Relaxed surfaces of VRhO4 (I41md)

Miller indices refer to the conventional cell with roughly a = 6.5 Å, c = 5.8 Å. A slab's termination, or an adsorbate's site, needn't be the most stable one. Unless it was free, the lattice is the bulk crystal's, which may come from another functional.

A (100) slab (32 O, 8 Rh and 8 V atoms), relaxed in r2SCAN+U:
48
Lattice="5.7954 0 0 0 6.4761 0 0 0 26.867" pbc="T T F"
O 1.419 0 7.054
O 4.51 0 7.312
V 0.176 0 8.173
O 0.164 1.991 8.406
O 2.785 2.02 8.429
O 0.164 4.485 8.406
O 2.785 4.457 8.429
Rh 2.87 0 8.454
Rh 4.363 3.238 8.589
V 1.429 3.238 8.817
O 1.31 0 9.708
O 4.353 0 9.763
O 1.453 3.238 10.533
O 4.198 3.238 10.5
V 4.343 0 11.473
Rh 1.419 0 11.693
O 5.647 1.26 11.746
O 5.647 5.216 11.746
O 2.995 1.278 11.766
Rh 5.729 3.238 11.799
O 2.995 5.198 11.766
V 2.99 3.238 11.984
O 1.554 3.238 12.961
O 4.257 3.238 13.187
O 1.359 0 13.68
O 4.451 0 13.906
V 0.092 0 14.883
Rh 2.831 0 15.068
O 0.097 1.96 15.101
O 2.749 1.978 15.121
O 0.097 4.516 15.101
O 2.749 4.498 15.121
Rh 4.317 3.238 15.174
V 1.446 3.238 15.394
O 4.35 0 16.334
O 1.3 0 16.367
O 1.456 3.238 17.104
O 4.208 3.238 17.159
V 4.326 0 18.05
Rh 1.466 0 18.278
O 5.683 1.219 18.438
Rh 5.767 3.238 18.413
O 5.683 5.258 18.438
O 3.062 1.247 18.461
O 3.062 5.229 18.461
V 3.074 3.238 18.694
O 1.612 3.238 19.555
O 4.317 3.238 19.813

A (310) slab (48 O, 12 Rh and 12 V atoms), relaxed in r2SCAN+U with the first 32 atoms held:
72
Lattice="5.7954 0 0 -2.8977 10.2396 0 0 0 27.4634" pbc="T T F"
O 0.1 6.292 11.395
O 2.773 6.35 11.376
O 1.324 1.638 11.58
O 4.446 1.657 11.637
V 1.523 5.12 11.786
Rh 4.323 5.12 11.786
O -1.349 8.583 11.934
O 1.324 8.602 11.992
O 0.1 3.947 12.177
O 2.773 3.89 12.196
V 0.074 2.048 12.81
Rh 2.874 2.048 12.81
O 0.1 0.149 13.443
O 2.773 0.206 13.424
O -1.573 5.734 13.628
O 1.548 5.753 13.685
V -1.375 9.216 13.834
Rh 1.425 9.216 13.834
O 4.446 2.439 13.982
O 1.324 2.458 14.04
O -0.125 7.986 14.244
O 2.997 8.043 14.225
Rh -0.024 6.144 14.858
V 2.972 6.144 14.858
O 2.997 4.244 15.491
O -0.125 4.302 15.472
O -1.349 9.849 15.733
O 1.324 9.83 15.676
Rh 1.425 3.072 15.882
V 4.421 3.072 15.882
O 1.548 6.535 16.03
O -1.573 6.554 16.088
O -0.124 8.125 7.115
O 3.016 8.154 7.232
O 4.286 3.606 7.485
O 1.578 3.688 7.658
Rh 1.425 7.021 7.742
V -1.433 7.353 7.871
O -0.12 5.861 8.019
O 3.04 5.896 8.026
V 3.015 4.093 8.459
Rh -0.012 4.072 8.8
O -0.088 2.115 9.318
O 3.065 2.17 9.3
O 1.322 7.72 9.496
O -1.377 7.85 9.585
Rh 1.486 0.991 9.785
O 4.234 4.466 9.945
V 4.302 1.112 9.963
O 1.488 4.524 10.025
O 2.796 10.057 9.976
O 0.179 10.009 10.091
Rh 2.854 8.213 10.739
V 0.117 8.101 10.836
O -0.126 1.813 16.229
O 2.978 1.913 16.275
Rh 2.878 10.235 16.852
V 2.93 0.18 17.062
O 0.122 8.288 17.623
O 2.774 8.4 17.591
O 1.304 3.612 17.748
O 4.455 3.677 17.686
V 1.512 7.179 17.679
O 1.562 0.392 18.039
Rh -1.492 7.139 17.951
O 4.24 0.409 18.105
O 2.741 5.99 18.503
O 0.107 6.072 18.488
Rh 2.87 4.089 18.826
V 0.021 4.347 19.025
O 4.455 4.296 20.028
O 1.31 4.182 20.102
